Relaxed structures from a DFT study of interstitial H near the interface of amorphous Al2O3 on amorphous InGaZnO4

They can include metastable forms and reference structures, such as a clean host or a free molecule. Learned potentials proposed many of the starting structures, and made any amorphous part.

A periodic cell (Al52Ga20HIn20O158Zn20, charge +1), relaxed in r2SCAN:
271
Lattice="11 0 0 0 11 0 0 0 25.6374" pbc="T T T"
O 7.587 9.485 0.236
Ga 8.295 3.743 0.322
O 0.282 9.92 0.255
In 2.578 3.949 0.508
Zn 6.931 0.25 0.673
Zn 3.552 0.537 0.678
O 5.709 7.189 0.654
Ga 5.702 5.305 1.083
O 8.982 5.319 1.084
In 3.584 7.515 1.088
O 1.398 7.72 1.135
In 9.42 9.089 1.078
O 5.868 3.225 1.182
In 10.96 6.14 1.162
O 3.848 5.386 1.33
O 3.095 2.199 1.643
O 9.071 2.653 1.626
O 3.355 9.808 1.593
Zn 10.976 2.891 1.651
O 0.409 0.97 1.764
Zn 1.479 9.641 1.849
O 0.934 4.464 2.184
O 5.832 0.279 2.346
O 9.665 7.525 2.541
O 8.822 10.573 2.526
Ga 5.811 2.105 2.575
O 6.412 5.561 2.869
Zn 8.463 5.794 2.94
Ga 10.395 0.298 3.13
O 4.328 7.705 3.097
Ga 2.863 2.016 3.439
Zn 8.861 2.851 3.533
O 0.425 9.716 3.51
In 4.306 9.884 3.479
O 1.089 6.708 3.712
O 7.159 2.071 3.847
O 4.613 2.678 3.894
Zn 5.002 4.694 3.969
Ga 1.351 4.863 3.972
Ga 10.763 7.962 3.974
O 2.932 0.353 4.164
In 7.425 10.916 4.188
O 9.352 4.54 4.253
Zn 2.907 7.119 4.289
In 6.07 7.338 4.296
O 1.652 2.993 4.369
O 10.106 1.447 4.542
O 6.047 9.407 4.487
O 3.219 5.181 4.57
O 7.956 6.918 5.028
Zn 1.628 10.175 5.035
O 2.995 8.835 5.146
Ga 5.754 2.41 5.498
O 6.177 4.23 5.534
O 8.784 10.065 5.577
Zn 0.136 2.908 5.663
O 10.702 8.111 5.774
O 0.848 4.875 5.895
O 6.687 0.93 6.015
In 8.282 5.004 5.951
O 5.079 6.814 6.114
In 2.8 4.031 6.365
In 9.794 0.507 6.614
O 4.152 2.314 6.568
Zn 0.313 6.509 6.727
In 8.727 8.23 6.652
O 0.878 10.739 6.748
In 3.931 8.292 6.94
Zn 2.752 0.899 7.088
O 9.761 2.594 7.09
O 1.521 2.514 7.196
Zn 5.654 5.363 7.333
O 4.196 10.394 7.341
O 9.426 6.259 7.382
O 1.804 7.634 7.597
In 6.411 10.823 7.721
O 7.438 4.409 7.782
O 7.035 8.809 7.803
Ga 0.843 9.233 7.85
O 3.997 4.497 8.047
O 8.488 0.396 8.33
In 8.071 2.547 8.505
Ga 4.393 2.689 8.507
O 10.146 8.915 8.496
O 6.052 1.864 8.621
In 0.246 3.05 8.787
Zn 8.514 5.527 9.006
O 3.327 1.163 9.138
O 4.221 8.3 9.067
O 5.959 6.091 9.229
Ga 3.888 10.192 9.23
O 1.964 9.732 9.33
O 10.966 1.16 9.635
Zn 2.257 7.574 9.561
In 6.331 8.129 9.64
O 9.444 3.845 9.659
O 5.67 10.397 9.911
Zn 1.667 0.481 10.093
O 1.672 3.879 10.055
Ga 9.995 7.914 10.067
O 8.321 7.078 10.213
In 9.336 0.144 10.338
Ga 4.699 5.265 10.255
O 4.567 3.389 10.372
O 0.49 6.926 10.395
Zn 5.976 1.374 10.546
O 7.911 1.682 10.611
O 3.2 6.359 10.738
Ga 2.926 2.994 11.173
O 9.767 9.352 11.267
In 1.244 5.336 11.591
O 2.167 1.401 11.722
In 9.056 3.026 11.671
O 3.43 9.325 11.802
Ga 4.256 7.464 11.932
O 5.432 5.879 11.964
Zn 7.503 6.364 11.953
O 5.946 8.417 11.965
Zn 5.118 10.285 12.244
O 5.159 1.21 12.263
O 10.964 3.524 12.308
O 9.968 0.984 12.477
O 8.155 4.667 12.473
Ga 0.635 1.726 12.647
O 2.803 4.178 12.571
Ga 9.812 8.945 13.068
O 8.33 7.774 13.235
Ga 2.349 9.045 13.29
Zn 4.362 4.873 13.399
O 0.583 8.327 13.435
O 0.442 5.621 13.548
O 3.286 7.301 13.468
H 2.384 0.427 13.597
Ga 5.946 2.011 13.678
O 7.808 2.202 13.733
Ga 6.71 8.438 13.796
O 1.676 10.813 13.853
O 5.878 3.821 13.996
O 6.287 10.197 14.044
Al 7.728 4.086 14.084
Al 0.033 4.011 14.156
O 0.755 2.347 14.347
Al 0.628 6.967 14.604
O 9.552 9.983 14.554
In 9.344 1.095 14.75
O 9.394 3.797 14.885
O 7.454 5.601 15.049
O 3.135 9.199 15.064
O 5.732 7.607 15.223
O 4.14 5.675 15.328
Al 3.661 7.476 15.303
O 5.333 1.443 15.369
O 10.207 7.244 15.592
O 1.977 6.741 15.661
Al 2.021 10.387 15.729
Al 6.206 10.924 15.658
O 3.063 3.369 15.767
Al 5.827 5.707 15.843
O 0.698 4.265 15.945
Al 2.469 5.028 16.048
Al 9.84 8.993 16.024
Al 1.38 2.494 16.056
Al 8.646 6.499 16.054
O 7.85 0.32 16.199
O 2.256 0.997 16.283
O 8.191 8.269 16.327
O 0.483 9.666 16.349
Al 4.595 2.758 16.391
O 10.509 1.876 16.518
Al 9.735 3.54 16.707
O 5.736 4.109 16.772
O 5.53 9.747 16.778
Al 6.528 8.23 16.936
O 8.914 5.146 17.199
O 8.044 2.808 17.265
O 3.946 7.647 17.274
O 6.654 6.403 17.374
Al 7.256 4.333 17.647
O 2.729 10.141 17.626
Al 7.896 1.136 17.773
O 2.499 5.204 17.82
Al 4.196 9.292 17.843
O 4.291 1.947 17.914
O 1.534 2.599 18.024
Al 2.632 1.072 18.136
Al 0.97 9.58 18.082
Al 2.73 6.861 18.334
O 10.315 3.523 18.496
O 1.376 7.945 18.543
O 6.476 0.526 18.631
Al 10.88 1.789 18.623
O 10.194 9.104 18.56
Al 1.158 4.305 18.663
O 6.752 8.513 18.71
O 0.895 0.217 18.803
O 9.32 0.808 18.758
O 0.12 5.751 18.887
Al 9.457 5.058 19.226
Al 7.206 6.799 19.163
O 7.469 4.755 19.346
O 8.946 6.846 19.328
Al 10.701 7.442 19.278
Al 5.118 1.519 19.462
O 4.541 9.341 19.621
Al 9.469 10.3 19.665
Al 6.374 9.972 19.798
O 3.336 0.885 19.864
O 3.453 6.73 19.943
O 1.884 4.241 20.349
O 0.457 1.926 20.423
O 5.991 2.805 20.447
O 5.944 6.395 20.351
O 7.985 10.182 20.518
Al 0.977 0.209 20.71
Al 4.835 7.763 20.749
Al 6.15 4.629 20.801
O 2.065 9.764 20.838
O 5.558 0.356 20.868
O 9.775 4.717 20.949
Al 3.756 10.479 20.945
O 0.114 7.483 21.003
Al 2.95 5.475 21.073
O 10.448 10.379 21.08
O 6.193 8.786 21.449
Al 1.295 2.995 21.485
O 4.381 4.575 21.639
Al 6.598 1.662 21.821
Al 0.058 5.79 21.828
Al 1.664 8.182 21.782
O 3.609 8.247 22.01
Al 7.584 9.616 22.145
O 1.826 6.284 22.166
O 8.267 2.344 22.252
O 7.191 4.862 22.305
Al 8.874 4.199 22.399
O 1.002 0.491 22.521
O 2.697 2.462 22.501
O 0.435 3.976 22.644
O 3.864 10.936 22.756
Al 4.144 3.377 22.927
Al 10.609 10.255 22.874
O 6.975 0.105 23.002
O 9.06 9.084 22.99
O 5.612 2.406 23.127
O 9.787 5.949 23.098
Al 2.468 0.861 23.311
O 0.771 8.876 23.279
O 5.028 6.441 23.593
Al 4.149 7.911 23.64
Al 6.583 5.765 23.717
Al 5.344 10.833 23.744
Al 9.281 7.472 23.774
Al 8.713 1.731 23.875
O 10.005 0.535 24.189
O 9.315 3.544 24.209
O 7.582 7.173 24.199
Al 0.103 3.935 24.342
O 5.369 9.127 24.251
O 4.063 3.482 24.694
O 2.834 8.054 24.771
O 2.144 0.537 24.97
Al 5.718 2.653 25.025
Al 1.05 8.405 25.02
O 6.695 4.609 25.1
O 5.196 0.817 25.228
O 7.506 1.952 25.18
O 1.007 5.15 25.216
O 10.273 7.674 25.237
Al 6.567 8.231 25.211
O 0.578 2.578 25.361
Al 0.443 0.748 25.522

A periodic cell (Al52Ga20HIn20O158Zn20, charge +1), relaxed in r2SCAN:
271
Lattice="11 0 0 0 11 0 0 0 25.6374" pbc="T T T"
O 7.573 9.48 0.226
O 0.274 9.913 0.245
Ga 8.299 3.751 0.312
In 2.575 3.946 0.5
Zn 6.937 0.251 0.673
Zn 3.54 0.539 0.668
O 5.702 7.194 0.667
Ga 5.694 5.304 1.071
O 8.97 5.327 1.095
In 3.573 7.511 1.086
O 1.387 7.715 1.141
In 9.408 9.084 1.055
O 5.846 3.226 1.174
In 10.949 6.138 1.165
O 3.84 5.382 1.329
O 9.078 2.662 1.615
Zn 10.984 2.892 1.639
O 3.333 9.823 1.608
O 0.405 0.967 1.746
O 3.082 2.195 1.651
Zn 1.457 9.638 1.846
O 0.925 4.47 2.196
O 5.829 0.283 2.36
O 9.646 7.542 2.543
O 8.794 10.594 2.475
Ga 5.79 2.116 2.57
O 6.392 5.561 2.864
Zn 8.448 5.812 2.947
Ga 10.366 0.303 3.092
O 4.283 7.707 3.099
Ga 2.843 2.021 3.446
Zn 8.848 2.88 3.511
O 0.401 9.731 3.513
In 4.263 9.886 3.497
O 1.048 6.717 3.743
O 7.147 2.097 3.834
O 4.594 2.685 3.895
Zn 4.973 4.699 3.955
Ga 1.33 4.873 3.987
Ga 10.729 7.984 3.984
In 7.369 10.918 4.127
O 2.913 0.371 4.208
O 9.354 4.553 4.261
Zn 2.869 7.126 4.295
In 6.032 7.329 4.275
O 1.643 3.008 4.386
O 10.102 1.467 4.499
O 6.01 9.397 4.488
O 3.2 5.193 4.58
O 7.926 6.906 4.995
Zn 1.589 10.191 5.055
O 2.952 8.842 5.156
Ga 5.752 2.433 5.485
O 6.167 4.253 5.519
O 8.753 10.053 5.478
Zn 0.14 2.929 5.671
O 10.652 8.131 5.793
O 0.845 4.892 5.931
O 6.644 0.921 5.974
In 8.273 5.002 5.954
O 5.067 6.837 6.116
In 2.8 4.045 6.386
In 9.751 0.532 6.48
O 4.177 2.338 6.594
In 8.651 8.234 6.582
Zn 0.274 6.53 6.74
O 0.812 10.751 6.757
In 3.904 8.307 6.939
Zn 2.791 0.927 7.068
O 9.761 2.608 7.065
O 1.528 2.503 7.211
Zn 5.654 5.385 7.327
O 4.162 10.413 7.343
O 9.38 6.311 7.396
O 1.743 7.673 7.626
In 6.37 10.838 7.689
O 7.431 4.4 7.774
O 7.048 8.834 7.808
Ga 0.816 9.282 7.904
O 4.009 4.52 8.042
O 8.472 0.421 8.185
In 8.085 2.552 8.531
Ga 4.434 2.723 8.539
O 6.077 1.868 8.677
O 10.139 9.079 8.68
In 0.213 3.077 8.77
Zn 8.479 5.534 9.025
O 4.218 8.309 9.048
O 3.354 1.19 9.16
O 6.004 6.118 9.217
O 1.969 9.79 9.348
Ga 3.888 10.191 9.251
Zn 2.268 7.546 9.558
O 9.425 3.836 9.656
In 6.346 8.152 9.662
O 10.935 1.251 9.795
O 5.701 10.384 9.852
Zn 1.657 0.589 9.974
O 1.649 3.939 10.001
In 9.369 10.939 10.046
O 8.335 7.081 10.25
Ga 10 7.921 10.175
Ga 4.761 5.319 10.286
O 4.574 3.45 10.377
O 0.501 6.931 10.401
Zn 6.089 1.265 10.587
O 8.036 1.511 10.612
O 3.251 6.396 10.734
Ga 2.897 3.176 11.125
O 9.763 9.377 11.351
In 1.129 5.34 11.638
O 2.302 1.446 11.741
In 9.215 2.848 11.706
O 3.431 9.381 11.8
Ga 4.266 7.5 11.94
O 5.481 5.919 11.982
Zn 7.58 6.282 11.995
O 5.952 8.456 11.961
H 3.122 1.037 12.101
O 5.08 1.198 12.244
O 0.023 3.576 12.288
O 8.166 4.528 12.399
Zn 5.116 10.26 12.372
O 2.804 4.282 12.551
O 10.081 1.021 12.762
Ga 0.861 1.266 13.065
O 8.348 7.742 13.249
Ga 9.816 8.969 13.161
Ga 2.324 9.087 13.29
Zn 4.362 4.935 13.407
O 0.572 8.293 13.433
O 3.298 7.341 13.468
O 0.439 5.631 13.628
Ga 5.883 2.027 13.674
O 7.736 2.146 13.726
Ga 6.738 8.417 13.803
O 1.631 10.783 13.828
O 5.859 3.835 13.971
Al 7.742 4.03 14.038
Al 0.066 3.975 14.099
O 6.291 10.183 14.055
O 1.02 2.493 14.348
Al 0.623 6.989 14.659
O 9.518 9.944 14.669
In 9.264 1.073 14.805
O 9.421 3.708 14.835
O 7.483 5.564 15.015
O 3.146 9.23 15.065
O 5.744 7.596 15.212
O 4.144 5.692 15.328
Al 3.666 7.504 15.306
O 5.294 1.435 15.359
Al 1.989 10.45 15.599
O 1.994 6.761 15.688
O 10.226 7.251 15.677
Al 6.178 10.923 15.663
O 3.083 3.402 15.83
Al 5.844 5.678 15.812
O 0.668 4.265 16.03
Al 8.648 6.495 16.044
Al 1.425 2.515 16.096
Al 2.468 5.049 16.072
O 7.806 0.32 16.228
Al 9.854 8.988 16.177
O 2.276 0.994 16.3
O 8.174 8.245 16.337
O 0.539 9.668 16.333
Al 4.6 2.753 16.411
O 10.549 1.86 16.486
Al 9.808 3.55 16.671
O 5.763 4.086 16.748
O 5.535 9.738 16.78
Al 6.515 8.208 16.93
O 8.93 5.13 17.173
O 8.077 2.796 17.251
O 3.958 7.66 17.282
O 6.654 6.377 17.354
Al 7.284 4.316 17.619
O 2.771 10.172 17.707
Al 7.886 1.144 17.79
O 2.515 5.215 17.842
O 4.31 1.939 17.932
Al 4.215 9.299 17.859
O 1.552 2.582 18.049
Al 1.037 9.595 18.043
Al 2.656 1.052 18.144
Al 2.738 6.875 18.337
O 10.163 9.097 18.429
O 10.328 3.511 18.491
O 1.375 7.956 18.544
Al 10.888 1.78 18.621
Al 1.161 4.302 18.647
O 6.477 0.519 18.651
O 9.323 0.802 18.747
O 6.736 8.49 18.707
O 0.876 0.198 18.811
O 0.123 5.747 18.87
Al 7.204 6.777 19.143
Al 9.462 5.048 19.201
Al 10.701 7.437 19.237
O 7.473 4.746 19.326
O 8.948 6.842 19.299
Al 5.122 1.513 19.48
O 4.559 9.338 19.643
Al 9.482 10.277 19.62
Al 6.383 9.959 19.798
O 3.342 0.894 19.892
O 3.456 6.737 19.948
O 1.875 4.241 20.346
O 5.95 6.385 20.348
O 0.449 1.91 20.429
O 5.997 2.803 20.455
O 8.005 10.152 20.498
Al 0.979 0.193 20.7
Al 6.156 4.623 20.793
Al 4.846 7.759 20.752
O 2.078 9.757 20.843
O 5.573 0.351 20.886
O 9.77 4.719 20.931
Al 3.763 10.476 20.95
O 0.111 7.486 20.97
O 10.46 10.333 21.046
Al 2.947 5.472 21.064
Al 1.287 2.992 21.475
O 6.205 8.775 21.463
O 4.377 4.572 21.64
Al 6.602 1.661 21.825
Al 0.049 5.795 21.798
Al 1.665 8.174 21.765
O 3.613 8.232 22.015
Al 7.596 9.614 22.135
O 1.814 6.28 22.153
O 8.271 2.342 22.252
O 7.194 4.856 22.302
Al 8.883 4.197 22.389
O 0.991 0.468 22.516
O 2.684 2.457 22.502
O 0.417 3.966 22.634
O 3.865 10.932 22.761
Al 4.138 3.367 22.92
Al 10.609 10.235 22.852
O 6.991 0.101 23.009
O 9.066 9.079 22.987
O 5.608 2.397 23.13
O 9.787 5.947 23.082
Al 2.459 0.85 23.3
O 0.767 8.855 23.27
O 5.029 6.437 23.617
Al 4.144 7.906 23.643
Al 6.585 5.758 23.711
Al 5.349 10.829 23.743
Al 9.28 7.465 23.765
Al 8.708 1.723 23.873
O 10.002 0.53 24.182
O 9.312 3.546 24.213
O 7.582 7.167 24.199
Al 0.101 3.933 24.333
O 5.359 9.124 24.254
O 4.057 3.475 24.689
O 2.828 8.049 24.776
O 2.138 0.53 24.962
Al 5.713 2.646 25.022
Al 1.044 8.396 25.012
O 6.695 4.609 25.101
O 5.196 0.81 25.234
O 7.503 1.952 25.183
O 0.999 5.146 25.219
O 10.269 7.663 25.232
Al 6.556 8.222 25.204
O 0.582 2.576 25.352
Al 0.435 0.743 25.503

A periodic cell (Al52Ga20HIn20O158Zn20, charge +1), relaxed in r2SCAN:
271
Lattice="11 0 0 0 11 0 0 0 25.6374" pbc="T T T"
O 7.576 9.482 0.231
O 0.276 9.917 0.249
Ga 8.301 3.75 0.306
In 2.58 3.954 0.496
Zn 6.929 0.25 0.674
Zn 3.54 0.542 0.671
O 5.705 7.194 0.661
Ga 5.698 5.309 1.072
O 8.973 5.331 1.076
In 3.579 7.519 1.089
O 1.392 7.719 1.137
In 9.411 9.088 1.06
O 5.849 3.232 1.173
In 10.951 6.144 1.153
O 3.844 5.388 1.333
O 3.08 2.203 1.645
O 9.082 2.67 1.617
Zn 10.989 2.899 1.638
O 3.338 9.823 1.607
O 0.405 0.974 1.747
Zn 1.461 9.639 1.849
O 0.925 4.484 2.188
O 5.828 0.288 2.36
O 9.642 7.537 2.545
O 8.799 10.589 2.494
Ga 5.793 2.121 2.569
O 6.401 5.575 2.867
Zn 8.447 5.808 2.924
Ga 10.372 0.31 3.096
O 4.299 7.716 3.106
Ga 2.84 2.03 3.442
Zn 8.848 2.887 3.513
O 0.4 9.732 3.511
In 4.273 9.898 3.496
O 1.062 6.737 3.734
O 7.15 2.104 3.829
O 4.593 2.697 3.886
Zn 4.977 4.712 3.953
Ga 1.339 4.892 3.975
Ga 10.727 7.983 3.985
In 7.38 10.931 4.142
O 2.905 0.374 4.189
O 9.339 4.57 4.255
Zn 2.88 7.143 4.301
In 6.039 7.345 4.3
O 1.637 3.023 4.37
O 10.099 1.469 4.505
O 6.016 9.415 4.5
O 3.205 5.207 4.579
O 7.923 6.941 5.047
Zn 1.593 10.186 5.047
O 2.97 8.856 5.167
Ga 5.729 2.443 5.487
O 6.155 4.261 5.528
O 8.736 10.073 5.536
Zn 0.124 2.953 5.655
O 10.658 8.145 5.789
O 0.84 4.916 5.91
O 6.639 0.943 5.97
In 8.271 5.028 5.954
O 5.069 6.848 6.141
In 2.786 4.055 6.378
In 9.766 0.546 6.509
O 4.142 2.335 6.573
In 8.674 8.256 6.639
Zn 0.292 6.552 6.742
O 0.839 10.764 6.757
In 3.902 8.315 6.961
Zn 2.737 0.928 7.079
O 9.743 2.619 7.054
O 1.498 2.529 7.18
Zn 5.641 5.374 7.338
O 9.402 6.319 7.409
O 4.201 10.414 7.365
O 1.755 7.702 7.635
In 6.365 10.851 7.674
O 7.436 4.425 7.774
O 7.051 8.87 7.882
Ga 0.817 9.307 7.923
O 3.99 4.507 8.052
O 8.448 0.44 8.211
In 8.069 2.566 8.507
Ga 4.376 2.704 8.524
O 6.051 1.879 8.629
O 10.117 9.07 8.636
In 0.217 3.057 8.768
Zn 8.519 5.519 9.027
O 3.293 1.188 9.099
O 4.234 8.342 9.073
O 5.952 6.073 9.236
Ga 3.867 10.224 9.264
O 1.957 9.791 9.378
O 9.418 3.812 9.65
Zn 2.257 7.596 9.585
O 10.942 1.195 9.705
In 6.325 8.09 9.673
O 1.623 3.988 9.97
O 5.596 10.467 10.048
Zn 1.667 0.566 10.136
Ga 9.973 7.935 10.146
In 9.338 10.982 10.087
O 8.321 7.065 10.236
Ga 4.7 5.257 10.289
O 4.517 3.375 10.392
O 0.483 6.971 10.401
Zn 6.044 1.375 10.543
O 7.981 1.547 10.643
O 3.216 6.386 10.724
Ga 2.781 3.135 11.131
O 9.73 9.381 11.333
In 1.134 5.386 11.631
O 2.341 1.444 11.743
In 9.228 2.869 11.696
O 3.439 9.318 11.803
Ga 4.244 7.449 11.95
O 5.976 8.36 11.938
O 5.437 5.861 11.979
Zn 7.541 6.281 11.985
Zn 5.171 10.181 12.191
O 5.037 1.226 12.328
H 4.047 1.33 12.258
O 0.015 3.636 12.265
O 8.149 4.534 12.387
O 2.787 4.291 12.533
O 10.133 1.055 12.724
Ga 0.96 1.272 13.011
Ga 9.826 8.951 13.14
O 8.348 7.737 13.241
Ga 2.335 9.095 13.299
Zn 4.323 4.925 13.423
O 0.575 8.282 13.423
O 3.289 7.319 13.487
O 0.466 5.635 13.643
O 7.737 2.145 13.718
Ga 5.911 2.065 13.788
Ga 6.742 8.415 13.799
O 1.595 10.756 13.849
O 5.866 3.864 14
Al 7.766 4.051 14.033
O 6.263 10.189 13.992
Al 0.078 3.976 14.078
O 1.006 2.483 14.335
O 9.516 9.942 14.637
Al 0.631 6.993 14.667
In 9.316 1.074 14.768
O 9.43 3.707 14.818
O 7.494 5.569 15.014
O 3.139 9.22 15.079
O 5.747 7.591 15.202
O 4.142 5.685 15.342
Al 3.662 7.496 15.315
O 5.283 1.42 15.398
Al 1.977 10.443 15.605
Al 6.183 10.895 15.632
O 1.991 6.76 15.713
O 10.223 7.254 15.672
O 3.08 3.396 15.825
Al 5.848 5.663 15.803
O 0.668 4.256 16.035
Al 1.418 2.503 16.084
Al 2.458 5.043 16.078
Al 8.647 6.497 16.054
Al 9.847 8.992 16.145
O 7.809 0.317 16.187
O 2.276 0.988 16.302
O 8.171 8.254 16.33
O 0.521 9.668 16.342
Al 4.583 2.755 16.446
O 10.55 1.854 16.473
Al 9.816 3.546 16.662
O 5.761 4.077 16.757
O 5.536 9.729 16.764
Al 6.512 8.199 16.926
O 8.079 2.786 17.232
O 8.934 5.121 17.168
O 6.665 6.372 17.343
O 3.97 7.654 17.285
Al 7.291 4.303 17.618
O 2.764 10.163 17.709
Al 7.885 1.129 17.761
O 2.52 5.204 17.847
Al 4.214 9.298 17.852
O 4.294 1.938 17.954
O 1.546 2.575 18.048
Al 1.026 9.584 18.052
Al 2.642 1.041 18.153
Al 2.743 6.868 18.334
O 10.322 3.502 18.488
O 1.378 7.944 18.543
O 10.171 9.089 18.459
O 6.475 0.513 18.638
Al 10.883 1.775 18.623
Al 1.162 4.293 18.648
O 9.319 0.791 18.731
O 6.736 8.484 18.701
O 0.875 0.196 18.813
O 0.124 5.737 18.874
Al 7.206 6.771 19.139
Al 9.464 5.039 19.202
Al 10.703 7.429 19.241
O 7.475 4.736 19.322
O 8.948 6.832 19.293
Al 5.12 1.502 19.487
O 4.56 9.334 19.637
Al 9.482 10.277 19.624
Al 6.384 9.954 19.793
O 3.334 0.88 19.902
O 3.459 6.733 19.948
O 1.878 4.234 20.346
O 5.952 6.378 20.341
O 0.446 1.909 20.43
O 5.997 2.796 20.456
O 8.002 10.152 20.497
Al 0.98 0.192 20.702
Al 4.85 7.753 20.748
Al 6.157 4.617 20.79
O 2.069 9.747 20.841
O 5.576 0.343 20.883
O 9.77 4.714 20.934
O 0.108 7.479 20.975
Al 3.757 10.457 20.954
Al 2.949 5.468 21.062
O 10.455 10.344 21.052
Al 1.289 2.988 21.476
O 6.209 8.767 21.459
O 4.38 4.568 21.637
Al 6.604 1.655 21.823
Al 0.052 5.789 21.801
Al 1.662 8.17 21.764
O 3.617 8.242 22.009
Al 7.596 9.611 22.133
O 1.819 6.28 22.151
O 8.271 2.339 22.251
O 7.194 4.854 22.3
Al 8.88 4.193 22.388
O 0.996 0.467 22.517
O 2.686 2.456 22.504
O 0.422 3.967 22.632
O 3.866 10.929 22.762
Al 4.141 3.365 22.918
Al 10.609 10.237 22.854
O 6.992 0.099 23.008
O 9.066 9.078 22.987
O 5.609 2.392 23.129
O 9.79 5.945 23.085
Al 2.463 0.849 23.302
O 0.768 8.855 23.271
O 5.031 6.442 23.606
Al 4.148 7.912 23.639
Al 6.585 5.761 23.707
Al 5.351 10.833 23.743
Al 9.283 7.465 23.765
Al 8.708 1.72 23.872
O 10.004 0.53 24.182
O 9.314 3.543 24.208
O 7.585 7.168 24.197
Al 0.103 3.934 24.331
O 5.365 9.127 24.253
O 4.062 3.481 24.687
O 2.834 8.054 24.775
O 2.14 0.531 24.963
Al 5.716 2.651 25.021
Al 1.049 8.402 25.013
O 6.696 4.609 25.096
O 5.196 0.813 25.235
O 7.505 1.953 25.183
O 1.004 5.149 25.212
O 10.271 7.668 25.233
Al 6.562 8.225 25.203
O 0.582 2.579 25.35
Al 0.437 0.746 25.505
